Relaxed crystal structures

Er2Ir3Sn5 (Cmc21), relaxed in r2SCAN:
{"group": "Cmc2_1", "cell": {"a": 4.372, "b": 26.346, "c": 7.244}, "sites": [["Er", "4a", 0, 0.0242, 0], ["Er", "4a", 0, 0.3293, 0.0324], ["Ir", "4a", 0, 0.1063, 0.7463], ["Ir", "4a", 0, 0.2767, 0.5357], ["Ir", "4a", 0, 0.4502, 0.7781], ["Sn", "4a", 0, 0.0974, 0.375], ["Sn", "4a", 0, 0.2054, 0.8196], ["Sn", "4a", 0, 0.2091, 0.2509], ["Sn", "4a", 0, 0.3802, 0.4941], ["Sn", "4a", 0, 0.4531, 0.1604]]}

Er2Pd3Ga5 (Cmc21), relaxed in r2SCAN:
{"group": "Cmc2_1", "cell": {"a": 4.335, "b": 24.466, "c": 6.646}, "sites": [["Er", "4a", 0, 0.016, 0], ["Er", "4a", 0, 0.3255, 0.0294], ["Pd", "4a", 0, 0.1057, 0.731], ["Pd", "4a", 0, 0.2747, 0.5416], ["Pd", "4a", 0, 0.4469, 0.7859], ["Ga", "4a", 0, 0.1041, 0.3351], ["Ga", "4a", 0, 0.2059, 0.8373], ["Ga", "4a", 0, 0.2087, 0.2395], ["Ga", "4a", 0, 0.3776, 0.4869], ["Ga", "4a", 0, 0.4497, 0.1841]]}

Ho2Rh3Sn5 (Cmc21), relaxed in r2SCAN:
{"group": "Cmc2_1", "cell": {"a": 4.389, "b": 26.331, "c": 7.206}, "sites": [["Ho", "4a", 0, 0.0247, 0], ["Ho", "4a", 0, 0.3287, 0.0241], ["Rh", "4a", 0, 0.1064, 0.7463], ["Rh", "4a", 0, 0.2775, 0.5313], ["Rh", "4a", 0, 0.4498, 0.7772], ["Sn", "4a", 0, 0.0963, 0.3757], ["Sn", "4a", 0, 0.2053, 0.8159], ["Sn", "4a", 0, 0.2099, 0.245], ["Sn", "4a", 0, 0.3801, 0.4936], ["Sn", "4a", 0, 0.4528, 0.1612]]}

La2Au3In5 (Cmc21), relaxed in r2SCAN:
{"group": "Cmc2_1", "cell": {"a": 4.711, "b": 27.081, "c": 7.528}, "sites": [["La", "4a", 0, 0.0191, 0], ["La", "4a", 0, 0.3263, 0.0329], ["Au", "4a", 0, 0.1075, 0.7368], ["Au", "4a", 0, 0.2752, 0.5368], ["Au", "4a", 0, 0.4515, 0.7878], ["In", "4a", 0, 0.1013, 0.3494], ["In", "4a", 0, 0.2066, 0.8315], ["In", "4a", 0, 0.2083, 0.2408], ["In", "4a", 0, 0.3787, 0.507], ["In", "4a", 0, 0.448, 0.1746]]}

Nd2Pt3Sn5 (Cmc21), relaxed in r2SCAN:
{"group": "Cmc2_1", "cell": {"a": 4.579, "b": 26.488, "c": 7.431}, "sites": [["Nd", "4a", 0, 0.0237, 0], ["Nd", "4a", 0, 0.3275, 0.0103], ["Pt", "4a", 0, 0.1053, 0.7384], ["Pt", "4a", 0, 0.2774, 0.5368], ["Pt", "4a", 0, 0.448, 0.7803], ["Sn", "4a", 0, 0.0972, 0.3681], ["Sn", "4a", 0, 0.2039, 0.8168], ["Sn", "4a", 0, 0.2118, 0.2371], ["Sn", "4a", 0, 0.3801, 0.4899], ["Sn", "4a", 0, 0.4517, 0.1599]]}

Ca2Pt3Sn5 (Cmc21), relaxed in r2SCAN:
{"group": "Cmc2_1", "cell": {"a": 4.476, "b": 26.616, "c": 7.395}, "sites": [["Ca", "4a", 0, 0.0232, 0], ["Ca", "4a", 0, 0.3273, 0.0295], ["Pt", "4a", 0, 0.1067, 0.744], ["Pt", "4a", 0, 0.2777, 0.5326], ["Pt", "4a", 0, 0.4492, 0.7841], ["Sn", "4a", 0, 0.0972, 0.3771], ["Sn", "4a", 0, 0.2053, 0.8197], ["Sn", "4a", 0, 0.2087, 0.2454], ["Sn", "4a", 0, 0.3816, 0.492], ["Sn", "4a", 0, 0.4526, 0.1625]]}
